Relaxed crystal structures

Mg3SbN (P63/mmc), relaxed in r2SCAN:
{"group": "P6_3/mmc", "cell": {"a": 6.182, "c": 15.178}, "sites": [["Sb", "2b", 0, 0, 0.25], ["Sb", "4f", "1/3", "2/3", 0.0927], ["N", "2a", 0, 0, 0], ["N", "4f", "1/3", "2/3", 0.8463], ["Mg", "6h", 0.5177, 0.0354, 0.25], ["Mg", "12k", 0.834, 0.668, 0.0811]]}

NaLi3N (Fd-3m), relaxed in r2SCAN:
{"group": "Fd-3m", "origin": 2, "cell": {"a": 10.802}, "sites": [["N", "16c", 0, 0, 0], ["Li", "48f", 0.3318, 0.125, 0.125], ["Na", "8a", 0.125, 0.125, 0.125], ["Na", "8b", 0.375, 0.375, 0.375]]}

Mg3SbN (R-3m), relaxed in r2SCAN:
{"group": "R-3m", "cell": {"a": 6.196, "c": 30.755}, "sites": [["Sb", "6c", 0, 0, 0.1279], ["Sb", "6c", 0, 0, 0.2868], ["N", "3a", 0, 0, 0], ["N", "3b", 0, 0, 0.5], ["N", "6c", 0, 0, 0.4073], ["Mg", "18h", 0.482, 0.518, 0.1229], ["Mg", "18h", 0.1663, 0.8337, 0.0398]]}

Mg3SbN (P-3m1), relaxed in r2SCAN:
{"group": "P-3m1", "cell": {"a": 6.176, "c": 12.825}, "sites": [["N", "1a", 0, 0, 0], ["N", "2c", 0, 0, 0.2211], ["N", "2d", "1/3", "2/3", 0.4032], ["Sb", "2d", "1/3", "2/3", 0.0924], ["Sb", "2d", "1/3", "2/3", 0.705], ["Sb", "1b", 0, 0, 0.5], ["Mg", "6i", 0.8519, 0.1481, 0.1056], ["Mg", "6i", 0.1659, 0.8341, 0.3068], ["Mg", "3f", 0.5, 0, 0.5]]}

Mg3NBr (R3m), relaxed in r2SCAN:
{"group": "R3m", "cell": {"a": 3.348, "c": 27.879}, "sites": [["N", "3a", 0, 0, 0], ["Mg", "3a", 0, 0, 0.2978], ["Mg", "3a", 0, 0, 0.7027], ["Mg", "3a", 0, 0, 0.81], ["Br", "3a", 0, 0, 0.5554]]}
